Relaxed point defects in Hf3TiO8 (P-1)

Each is one defect in a periodic cell, named by the atoms that it adds and removes. Nearby atoms may have rearranged, and its site needn't be the most stable one. Unless it was free, the lattice is the bulk crystal's, which may come from another functional.

C in place of one O atom (CHf24O63Ti8, charge -2), loosely relaxed in r2SCAN:
96
Lattice="1.7164 -10.3785 -0.0074 -9.2295 -5.2284 0.0051 0.9972 -5.0406 -10.205" pbc="T T T"
Hf -3.176 -16.965 -9.988
Hf -4.125 -11.77 -10.045
Hf 1.022 -11.746 -9.997
Hf 0.249 -6.59 -10.04
O -4.708 -13.743 -9.392
O 0.269 -13.652 -9.363
O -5.612 -8.525 -9.379
O -0.586 -8.476 -9.364
O -2.092 -15.352 -8.974
O -7.998 -10.185 -8.971
O -2.974 -10.143 -8.967
O -6.65 -17.948 -8.858
O -7.156 -15.391 -8.941
O -2.439 -12.74 -8.791
O -3.342 -7.522 -8.826
O -7.563 -12.772 -8.734
O -4.425 -16.329 -8.475
O -0.268 -11.092 -8.507
O -1.089 -5.913 -8.518
O -5.266 -11.157 -8.36
Hf -3.627 -14.423 -7.858
Hf 1.414 -14.401 -7.892
Hf 0.537 -9.209 -7.857
Hf -4.506 -9.237 -7.848
Ti -1.821 -11.371 -7.459
Ti -2.618 -6.161 -7.459
Ti -6.007 -16.562 -7.447
Ti -6.834 -11.371 -7.407
O -5.369 -14.759 -6.796
O -0.303 -14.756 -6.791
O -6.24 -9.551 -6.768
O -1.174 -9.566 -6.763
O -2.545 -15.682 -6.385
O -3.103 -13.093 -6.356
O 1.947 -13.048 -6.412
O -3.411 -10.496 -6.359
O 1.633 -10.475 -6.38
O -3.959 -7.917 -6.359
O 0.748 -5.262 -6.355
O 1.065 -7.896 -6.325
O -0.796 -12.136 -6.055
O -4.986 -17.321 -6.035
O -5.864 -12.131 -5.972
O -1.649 -6.943 -6.049
Hf -6.598 -14.038 -5.312
Hf -1.541 -14.028 -5.316
Hf -7.477 -8.835 -5.296
Hf -2.405 -8.84 -5.304
Hf -4.097 -11.833 -4.897
Hf 0.928 -11.799 -4.91
Hf -4.955 -6.637 -4.914
Hf 0.079 -6.618 -4.891
O -4.846 -13.716 -4.228
O -5.734 -8.525 -4.174
O -0.703 -8.495 -4.159
O -1.544 -3.315 -4.182
O -7.347 -15.344 -3.889
O -8.473 -7.593 -3.852
O -3.929 -4.999 -3.873
O -7.62 -12.788 -3.794
O -2.564 -12.785 -3.808
O -8.135 -10.195 -3.835
O -3.096 -10.18 -3.842
O -3.436 -7.592 -3.824
O -0.319 -11.065 -3.462
O -6.181 -5.867 -3.464
O -1.168 -5.892 -3.452
O -5.331 -11.095 -3.429
Ti -3.842 -14.477 -2.806
Ti -4.707 -9.294 -2.793
Ti 0.359 -9.268 -2.78
Ti -0.509 -4.082 -2.774
Hf -7.047 -11.447 -2.32
Hf -1.988 -11.428 -2.325
Hf -7.898 -6.23 -2.341
Hf -2.867 -6.239 -2.343
O -5.437 -14.614 -1.848
O -6.231 -9.566 -1.729
O -1.217 -9.532 -1.715
O -2.093 -4.366 -1.725
O -3.154 -13.106 -1.35
O -4.011 -7.931 -1.366
O 1.029 -7.909 -1.353
O 0.015 -2.791 -1.426
O 1.43 -10.432 -1.31
O -4.403 -5.282 -1.273
O 0.634 -5.298 -1.26
O -3.538 -10.496 -1.235
O -5.914 -12.174 -0.82
O -0.846 -12.159 -0.846
O -1.72 -6.969 -0.848
C -6.985 -6.827 -0.657
Hf -6.619 -14.132 -0.244
Hf -2.469 -8.865 -0.216
Hf -7.45 -8.819 -0.226
Hf -3.311 -3.688 -0.22

C in place of one O atom (CHf24O63Ti8), loosely relaxed in r2SCAN:
96
Lattice="1.7164 -10.3785 -0.0074 -9.2295 -5.2284 0.0051 0.9972 -5.0406 -10.205" pbc="T T T"
Hf -3.193 -16.962 -10.002
Hf -4.034 -11.772 -9.985
Hf 1.006 -11.743 -9.963
Hf 0.148 -6.53 -9.988
O 0.247 -13.646 -9.354
O -0.6 -8.441 -9.355
O -4.781 -13.666 -9.334
O -5.659 -8.469 -9.34
O -2.11 -15.332 -8.982
O -8.025 -10.148 -9.001
O -2.978 -10.133 -8.973
O -7.141 -15.348 -8.898
O -2.482 -12.708 -8.856
O -6.683 -17.915 -8.811
O -7.535 -12.716 -8.844
O -3.356 -7.511 -8.839
O -4.439 -16.292 -8.505
O -5.304 -11.083 -8.524
O -0.291 -11.076 -8.522
O -1.145 -5.884 -8.516
Hf -3.63 -14.41 -7.866
Hf 1.389 -14.395 -7.878
Hf -4.522 -9.208 -7.865
Hf 0.515 -9.23 -7.886
Ti -2.69 -6.146 -7.453
Ti -5.965 -16.568 -7.419
Ti -6.816 -11.376 -7.437
Ti -1.839 -11.352 -7.421
O -0.322 -14.76 -6.768
O -5.305 -14.811 -6.732
O -6.204 -9.614 -6.719
O -1.176 -9.573 -6.749
O 0.811 -5.352 -6.486
O -2.565 -15.67 -6.373
O -3.095 -13.051 -6.392
O -3.425 -10.482 -6.376
O 1.654 -10.507 -6.374
O 1.147 -7.954 -6.409
O -3.977 -7.892 -6.368
O 1.917 -13.141 -6.326
O -5.827 -12.189 -6.064
O -0.791 -12.121 -6.077
O -1.658 -6.95 -6.081
O -5.004 -17.387 -6.038
Hf -6.563 -14.095 -5.303
Hf -1.558 -13.992 -5.316
Hf -7.519 -8.919 -5.263
Hf -2.445 -8.83 -5.303
Hf 0.13 -6.748 -5.095
Hf -4.135 -11.804 -4.904
Hf 0.929 -11.805 -4.919
Hf -4.967 -6.632 -4.906
O -4.869 -13.698 -4.16
O -0.729 -8.49 -4.171
O -5.75 -8.504 -4.119
O -1.635 -3.224 -4.141
O -3.349 -7.471 -3.878
O -7.277 -15.407 -3.849
O -7.62 -12.878 -3.83
O -2.601 -12.74 -3.837
O -3.154 -10.153 -3.843
O -8.487 -7.591 -3.777
C 0.65 -5.055 -3.78
O -3.945 -4.954 -3.838
O -5.435 -11.081 -3.481
O -0.32 -11.017 -3.49
O -6.202 -5.859 -3.468
O -0.619 -5.781 -3.395
Ti -3.829 -14.459 -2.806
Ti -4.772 -9.343 -2.755
Ti 0.349 -9.257 -2.823
Ti -0.49 -3.837 -2.757
Hf -1.998 -11.414 -2.358
Hf -7.142 -11.478 -2.333
Hf -7.875 -6.23 -2.321
Hf -2.872 -6.209 -2.312
O -5.365 -14.743 -1.702
O -6.263 -9.59 -1.681
O -1.197 -9.541 -1.72
O -2.101 -4.384 -1.722
O -3.154 -13.136 -1.371
O -4.007 -7.927 -1.392
O 1.009 -7.906 -1.36
O -3.542 -10.506 -1.253
O 1.51 -10.456 -1.276
O 0.189 -2.661 -1.305
O -4.392 -5.343 -1.25
O 0.677 -5.275 -1.113
O -5.911 -12.184 -0.858
O -0.847 -12.168 -0.891
O -6.733 -7.011 -0.865
O -1.698 -6.982 -0.896
Hf -6.654 -14.07 -0.235
Hf -7.509 -8.898 -0.172
Hf -2.454 -8.873 -0.248
Hf -3.307 -3.689 -0.237

C in place of one O atom (CHf24O63Ti8, charge +2), loosely relaxed in r2SCAN:
96
Lattice="1.7164 -10.3785 -0.0074 -9.2295 -5.2284 0.0051 0.9972 -5.0406 -10.205" pbc="T T T"
Hf -4 -11.807 -10.052
Hf -3.157 -16.943 -9.996
Hf 0.974 -11.746 -10.036
Hf 0.044 -6.703 -10.015
O 0.238 -13.631 -9.434
O -4.808 -13.685 -9.343
O -5.663 -8.46 -9.33
O -0.654 -8.537 -9.342
O -7.174 -15.397 -8.96
O -2.094 -15.348 -8.987
O -7.55 -12.816 -8.954
O -2.989 -10.151 -8.988
O -6.687 -17.958 -8.928
O -2.495 -12.731 -8.864
O -3.329 -7.523 -8.842
O -5.265 -11.111 -8.594
O -4.463 -16.299 -8.516
O -0.26 -11.145 -8.476
O -0.993 -5.795 -8.526
Hf -3.64 -14.422 -7.876
Hf 1.304 -14.215 -7.865
Hf -4.501 -9.235 -7.897
Hf 0.511 -9.255 -7.85
Ti -6.609 -11.838 -7.576
C -7.679 -10.156 -7.501
Ti -2.634 -6.105 -7.475
Ti -5.998 -16.518 -7.43
Ti -1.817 -11.382 -7.418
O -6.469 -9.611 -6.895
O -5.382 -14.761 -6.786
O -0.342 -14.712 -6.788
O -1.2 -9.596 -6.767
O 1.134 -7.822 -6.453
O -2.531 -15.691 -6.401
O -3.073 -13.085 -6.391
O 1.953 -12.896 -6.422
O -3.472 -10.493 -6.392
O -4.032 -7.945 -6.383
O 1.6 -10.388 -6.297
O 0.661 -5.083 -6.347
O -4.964 -17.303 -6.052
O -1.664 -6.943 -6.127
O -5.772 -12.215 -5.95
O -0.804 -12.116 -6.019
Hf -1.554 -14.021 -5.299
Hf -2.47 -8.84 -5.348
Hf -6.598 -14.037 -5.247
Hf -7.51 -8.701 -5.208
Hf 0.058 -6.593 -4.954
Hf -4.074 -11.849 -4.896
Hf 0.912 -11.745 -4.878
Hf -4.964 -6.625 -4.919
O -4.854 -13.741 -4.153
O -5.738 -8.531 -4.21
O -0.721 -8.455 -4.233
O -1.516 -3.294 -4.184
O -7.653 -12.748 -3.892
O -8.158 -10.163 -3.86
O -3.082 -10.183 -3.865
O -3.434 -7.597 -3.866
O -3.956 -4.998 -3.861
O -2.552 -12.797 -3.813
O -8.462 -7.506 -3.828
O -7.328 -15.321 -3.706
O -5.326 -11.085 -3.462
O -1.17 -5.879 -3.5
O -0.317 -11.02 -3.435
O -6.203 -5.908 -3.426
Ti 0.258 -9.191 -2.863
Ti -3.825 -14.498 -2.794
Ti -4.705 -9.311 -2.82
Ti -0.55 -4.096 -2.789
Hf -7.054 -11.432 -2.406
Hf -2.026 -11.426 -2.365
Hf -2.867 -6.256 -2.393
Hf -7.885 -6.22 -2.265
O -6.237 -9.572 -1.752
O -5.365 -14.734 -1.715
O -1.208 -9.531 -1.732
O -2.072 -4.367 -1.734
O -3.18 -13.129 -1.353
O -4.021 -7.952 -1.407
O 1.034 -7.924 -1.445
O 0.145 -2.745 -1.412
O -3.539 -10.499 -1.257
O -4.398 -5.327 -1.276
O 0.65 -5.301 -1.271
O -5.882 -12.153 -0.909
O -0.881 -12.211 -0.897
O -6.73 -7.063 -0.889
O -1.749 -6.958 -0.884
O 1.719 -10.514 -0.77
Hf -6.597 -13.948 -0.263
Hf -7.502 -8.937 -0.27
Hf -2.479 -8.871 -0.254
Hf -3.367 -3.738 -0.247

C in place of one O atom (CHf24O63Ti8, charge +4), loosely relaxed in r2SCAN:
96
Lattice="1.7164 -10.3785 -0.0074 -9.2295 -5.2284 0.0051 0.9972 -5.0406 -10.205" pbc="T T T"
Hf -3.137 -16.944 -10.02
Hf -4.063 -11.777 -10.013
Hf 1.03 -11.766 -10.048
Hf 0.186 -6.536 -9.972
O 0.291 -13.668 -9.411
O -0.57 -8.464 -9.428
O -4.825 -13.619 -9.338
O -5.621 -8.44 -9.266
O -7.127 -15.373 -8.981
O -2.078 -15.339 -9.011
O -2.93 -10.159 -9.013
O -6.645 -17.947 -8.908
O -7.499 -12.768 -8.897
O -2.481 -12.71 -8.903
O -7.951 -10.201 -8.934
O -3.265 -7.52 -8.904
O -4.461 -16.244 -8.607
O -0.257 -11.111 -8.557
O -1.078 -5.893 -8.519
O -5.35 -10.937 -8.427
Hf -4.294 -9.15 -7.951
Hf -3.622 -14.403 -7.921
Hf 1.418 -14.356 -7.932
Hf 0.523 -9.253 -7.941
Ti -6.87 -11.541 -7.567
Ti -5.957 -16.519 -7.538
Ti -1.81 -11.366 -7.493
Ti -2.628 -6.129 -7.425
O -0.27 -14.767 -6.813
O -1.176 -9.559 -6.83
O -5.267 -14.858 -6.741
O -3.081 -13.051 -6.45
O 1.139 -7.852 -6.492
O -2.533 -15.678 -6.442
O 1.901 -13.022 -6.416
O -8.021 -10.396 -6.353
O -3.45 -10.429 -6.414
O 1.665 -10.414 -6.437
O -3.866 -7.858 -6.436
O -4.904 -17.531 -6.23
O -5.785 -12.147 -6.136
O -0.834 -12.078 -6.088
O -1.581 -6.917 -6.028
Hf -1.574 -14.024 -5.381
Hf -6.536 -14.044 -5.34
Hf -2.343 -8.836 -5.319
Hf -7.58 -8.658 -5.183
Hf 0.899 -11.715 -5.056
Hf 0.218 -6.736 -5.069
Hf -4.078 -11.828 -4.985
Hf -4.943 -6.657 -4.993
O 0.136 -13.659 -4.365
O -5.743 -8.566 -4.291
O -4.847 -13.699 -4.207
O -0.575 -8.557 -4.215
O -7.304 -15.326 -3.876
O -2.569 -12.823 -3.851
O -7.492 -12.71 -3.937
O -3.001 -10.21 -3.897
O -3.44 -7.623 -3.853
O -3.921 -5.03 -3.907
O -8.314 -10.223 -3.83
O -8.542 -7.505 -3.842
O -6.202 -5.875 -3.565
O -5.28 -11.054 -3.504
O -0.981 -5.927 -3.384
O -0.162 -11.315 -3.337
C -0.257 -4.868 -3.155
Ti -3.794 -14.475 -2.873
Ti -4.668 -9.305 -2.85
Ti 0.406 -9.315 -2.727
Ti -1.189 -3.029 -2.553
Hf -2.052 -11.423 -2.403
Hf -7.832 -6.178 -2.364
Hf -6.933 -11.508 -2.348
Hf -2.942 -6.281 -2.35
O -6.192 -9.56 -1.783
O -2.232 -4.352 -1.828
O -5.307 -14.738 -1.734
O -1.159 -9.613 -1.735
O 1.086 -7.97 -1.45
O -3.104 -13.074 -1.372
O -4.026 -7.909 -1.38
O -3.533 -10.462 -1.288
O -4.429 -5.326 -1.267
O 0.217 -2.635 -1.324
O 1.559 -10.452 -1.243
O 0.812 -5.389 -1.225
O -0.662 -12.322 -1.093
O -5.829 -12.238 -0.896
O -6.741 -7.001 -0.892
O -1.687 -6.981 -0.943
Hf -7.469 -8.944 -0.296
Hf -2.449 -8.861 -0.262
Hf -3.331 -3.704 -0.251
Hf -6.582 -14.092 -0.218

C in place of one O atom (CHf24O63Ti8, charge -1, atomic moments summing to 0.6 μB), loosely relaxed in r2SCAN:
96
Lattice="1.7164 -10.3785 -0.0074 -9.2295 -5.2284 0.0051 0.9972 -5.0406 -10.205" pbc="T T T"
Hf -3.182 -16.965 -9.99
Hf -4.023 -11.766 -9.997
Hf 1.013 -11.755 -9.995
Hf 0.205 -6.585 -10.03
O -4.715 -13.742 -9.38
O 0.269 -13.662 -9.368
O -5.621 -8.518 -9.382
O -0.591 -8.471 -9.361
O -2.097 -15.358 -8.973
O -8.001 -10.187 -8.98
O -2.961 -10.147 -8.957
O -6.658 -17.943 -8.856
O -7.156 -15.386 -8.942
O -7.541 -12.762 -8.793
O -2.436 -12.744 -8.79
O -3.346 -7.528 -8.827
O -4.43 -16.334 -8.47
O -0.263 -11.095 -8.501
O -1.099 -5.915 -8.514
O -5.273 -11.152 -8.415
Hf -3.632 -14.43 -7.851
Hf 1.411 -14.401 -7.89
Hf -4.506 -9.23 -7.856
Hf 0.535 -9.209 -7.863
Ti -2.63 -6.161 -7.45
Ti -6.002 -16.567 -7.433
Ti -6.838 -11.372 -7.417
Ti -1.809 -11.37 -7.438
O -5.37 -14.769 -6.787
O -0.305 -14.758 -6.787
O -6.234 -9.567 -6.778
O -1.167 -9.572 -6.757
O -2.547 -15.685 -6.377
O -3.099 -13.092 -6.358
O 1.951 -13.049 -6.411
O -3.412 -10.496 -6.366
O 1.629 -10.469 -6.374
O -3.962 -7.915 -6.358
O 1.077 -7.879 -6.358
O 0.758 -5.267 -6.366
O -4.983 -17.325 -6.027
O -5.853 -12.134 -6.003
O -0.793 -12.142 -6.048
O -1.651 -6.946 -6.047
Hf -6.601 -14.036 -5.316
Hf -1.546 -14.034 -5.312
Hf -7.472 -8.841 -5.302
Hf -2.408 -8.84 -5.307
Hf -4.098 -11.834 -4.902
Hf 0.928 -11.802 -4.915
Hf -4.957 -6.639 -4.905
Hf 0.08 -6.614 -4.897
O -4.848 -13.724 -4.23
O -5.73 -8.531 -4.182
O -0.696 -8.494 -4.164
O -1.543 -3.314 -4.177
O -7.328 -15.354 -3.873
O -8.471 -7.591 -3.851
O -3.941 -5.001 -3.86
O -7.615 -12.783 -3.81
O -2.569 -12.787 -3.811
O -8.139 -10.19 -3.838
O -3.094 -10.183 -3.847
O -3.44 -7.602 -3.812
O -0.313 -11.063 -3.46
O -1.164 -5.89 -3.45
O -5.332 -11.086 -3.428
O -6.182 -5.898 -3.42
Ti -3.848 -14.469 -2.798
Ti -4.697 -9.287 -2.803
Ti 0.345 -9.266 -2.784
Ti -0.511 -4.077 -2.776
Hf -7.933 -6.207 -2.371
Hf -7.05 -11.441 -2.336
Hf -1.997 -11.429 -2.336
Hf -2.861 -6.236 -2.344
O -5.449 -14.607 -1.848
O -6.254 -9.517 -1.74
O -1.217 -9.533 -1.72
O -2.085 -4.36 -1.722
O -3.163 -13.112 -1.357
O -4.026 -7.924 -1.354
O 1.024 -7.909 -1.366
O 0.053 -2.784 -1.416
O 1.442 -10.442 -1.293
O -4.393 -5.29 -1.251
O -3.542 -10.493 -1.241
O 0.643 -5.298 -1.249
O -0.858 -12.161 -0.852
O -5.925 -12.152 -0.822
O -1.728 -6.973 -0.845
C -6.952 -6.797 -0.64
Hf -6.631 -14.108 -0.242
Hf -7.466 -8.885 -0.203
Hf -2.464 -8.876 -0.216
Hf -3.317 -3.686 -0.221

C in place of one O atom (CHf24O63Ti8, charge +1, atomic moments summing to 0.7 μB), loosely relaxed in r2SCAN:
96
Lattice="1.7164 -10.3785 -0.0074 -9.2295 -5.2284 0.0051 0.9972 -5.0406 -10.205" pbc="T T T"
Hf -3.185 -16.959 -10.003
Hf -3.86 -11.808 -10.05
Hf 0.994 -11.76 -9.995
Hf 0.191 -6.555 -10.013
O -4.759 -13.655 -9.367
O 0.256 -13.661 -9.373
O -0.596 -8.469 -9.354
O -5.656 -8.461 -9.339
O -5.639 -11.141 -9.094
O -2.115 -15.353 -8.982
O -3.052 -10.178 -8.955
O -7.168 -15.372 -8.946
O -8.077 -10.172 -8.937
O -3.344 -7.537 -8.85
O -6.683 -17.924 -8.836
O -7.58 -12.788 -8.755
O -2.444 -12.746 -8.832
O -4.456 -16.295 -8.504
O -0.28 -11.098 -8.496
O -1.127 -5.911 -8.501
Hf -3.634 -14.424 -7.863
Hf 1.368 -14.376 -7.874
Hf -4.494 -9.162 -7.859
Hf 0.502 -9.227 -7.843
Ti -5.978 -16.572 -7.42
Ti -7.03 -11.44 -7.37
Ti -1.8 -11.383 -7.383
Ti -2.64 -6.163 -7.428
O -5.349 -14.798 -6.766
O -0.317 -14.766 -6.766
O -6.196 -9.687 -6.831
O -1.192 -9.589 -6.749
O -2.569 -15.657 -6.362
O 1.981 -13.079 -6.366
O -3.065 -13.05 -6.399
O -3.458 -10.48 -6.396
O 1.628 -10.464 -6.353
O -3.949 -7.873 -6.393
O 1.097 -7.852 -6.365
O 0.762 -5.301 -6.363
O -5.805 -12.179 -6.152
O -4.954 -17.362 -6.041
O -0.759 -12.14 -6.038
O -1.638 -6.95 -6.042
Hf -6.587 -14.064 -5.305
Hf -1.549 -14.016 -5.306
Hf -7.418 -8.868 -5.314
Hf -2.414 -8.829 -5.291
Hf -4.11 -11.824 -4.924
Hf 0.984 -11.821 -4.878
Hf -4.958 -6.618 -4.884
Hf 0.071 -6.645 -4.874
O -4.849 -13.725 -4.217
O -5.697 -8.539 -4.198
O -0.687 -8.501 -4.169
O -1.529 -3.315 -4.166
O -8.114 -10.208 -3.853
O -3.107 -10.182 -3.861
O -7.22 -15.421 -3.822
O -7.595 -12.814 -3.813
O -2.576 -12.767 -3.84
O -8.451 -7.637 -3.765
O -3.411 -7.562 -3.839
O -3.946 -4.973 -3.844
O -5.359 -11.084 -3.455
O -0.287 -11.056 -3.47
O -1.128 -5.852 -3.446
O -6.158 -5.937 -3.344
Ti -3.831 -14.462 -2.795
Ti -4.717 -9.317 -2.797
Ti 0.366 -9.286 -2.766
Ti -0.464 -4.056 -2.804
Hf -1.986 -11.43 -2.365
Hf -2.815 -6.214 -2.374
Hf -7.055 -11.451 -2.331
Hf -7.9 -6.201 -2.254
O -5.408 -14.658 -1.775
O -6.264 -9.493 -1.707
O -1.208 -9.536 -1.737
O -2.014 -4.327 -1.718
O -3.149 -13.128 -1.374
O -4.02 -7.94 -1.377
O 1.018 -7.897 -1.358
O -3.536 -10.507 -1.266
O 1.4 -10.42 -1.305
O -4.342 -5.302 -1.253
O 0.264 -2.715 -1.329
O 0.655 -5.288 -1.232
O -0.84 -12.166 -0.872
O -5.919 -12.168 -0.842
O -1.744 -6.975 -0.848
Hf -6.653 -14.102 -0.209
Hf -2.445 -8.912 -0.239
C -7.089 -6.436 -0.151
Hf -3.295 -3.676 -0.23
Hf -7.508 -8.948 -0.138

C in place of one O atom (CHf24O63Ti8, charge +3, atomic moments summing to 0.7 μB), loosely relaxed in r2SCAN:
96
Lattice="1.7164 -10.3785 -0.0074 -9.2295 -5.2284 0.0051 0.9972 -5.0406 -10.205" pbc="T T T"
Hf -3.166 -16.921 -10.006
Hf -4.015 -11.759 -10.048
Hf 0.982 -11.787 -10.023
Hf 0.015 -6.723 -10.041
O 0.199 -13.631 -9.365
O -0.701 -8.547 -9.34
O -5.647 -8.412 -9.334
O -5.044 -13.478 -9.074
O -7.187 -15.446 -8.957
O -2.11 -15.333 -8.984
O -7.639 -12.889 -8.997
O -2.99 -10.136 -8.992
O -6.674 -18.061 -8.91
O -2.563 -12.747 -8.892
O -3.321 -7.496 -8.846
O -4.501 -16.227 -8.569
O -5.278 -10.985 -8.6
O -0.298 -11.157 -8.49
O -0.956 -5.81 -8.519
Hf -3.64 -14.412 -7.862
Hf 1.294 -14.284 -7.86
Hf 0.474 -9.281 -7.864
Hf -4.472 -9.175 -7.897
Ti -6.376 -12.184 -7.766
Ti -6.009 -16.513 -7.416
Ti -1.829 -11.384 -7.408
Ti -2.662 -6.146 -7.444
C -7.361 -10.356 -7.315
O -6.442 -9.459 -6.888
O -5.38 -14.775 -6.753
O -0.304 -14.74 -6.76
O -1.202 -9.615 -6.747
O 1.169 -7.865 -6.477
O -2.529 -15.664 -6.404
O -3.058 -13.062 -6.404
O 1.937 -12.948 -6.405
O -3.488 -10.458 -6.385
O -3.976 -7.868 -6.392
O 0.822 -5.107 -6.386
O 1.612 -10.421 -6.304
O -4.954 -17.281 -6.06
O -5.723 -12.245 -6.052
O -1.624 -6.95 -6.137
O -0.8 -12.123 -6.027
Hf -1.547 -14.006 -5.296
Hf -2.46 -8.83 -5.331
Hf -6.613 -14.052 -5.234
Hf -7.513 -8.66 -5.172
Hf 0.089 -6.597 -4.967
Hf -4.085 -11.829 -4.901
Hf 0.899 -11.746 -4.878
Hf -4.961 -6.601 -4.903
O -5.74 -8.487 -4.177
O -0.708 -8.44 -4.227
O -1.525 -3.284 -4.168
O -4.872 -13.704 -4.148
O -7.627 -12.724 -3.912
O -3.09 -10.169 -3.855
O -8.174 -10.145 -3.862
O -3.434 -7.595 -3.852
O -3.954 -4.987 -3.861
O -2.565 -12.787 -3.829
O -8.463 -7.47 -3.828
O -7.347 -15.311 -3.695
O -5.356 -11.041 -3.504
O -1.171 -5.885 -3.518
O -0.341 -11.009 -3.45
O -6.214 -5.88 -3.443
Ti 0.243 -9.201 -2.852
Ti -3.825 -14.478 -2.813
Ti -4.697 -9.295 -2.813
Ti -0.566 -4.118 -2.795
Hf -7.054 -11.426 -2.408
Hf -2.041 -11.422 -2.372
Hf -2.861 -6.262 -2.382
Hf -7.879 -6.214 -2.262
O -5.349 -14.745 -1.713
O -6.212 -9.589 -1.69
O -1.201 -9.547 -1.705
O -2.075 -4.388 -1.73
O -3.193 -13.116 -1.369
O -4.043 -7.943 -1.381
O 1.037 -7.937 -1.445
O 0.147 -2.768 -1.424
O -3.55 -10.482 -1.268
O -4.405 -5.321 -1.283
O 0.64 -5.323 -1.272
O -5.875 -12.157 -0.937
O -0.891 -12.225 -0.925
O -6.732 -7.088 -0.892
O -1.73 -6.984 -0.892
O 1.735 -10.527 -0.744
Hf -6.569 -13.95 -0.288
Hf -7.548 -8.957 -0.297
Hf -2.492 -8.868 -0.251
Hf -3.38 -3.736 -0.268
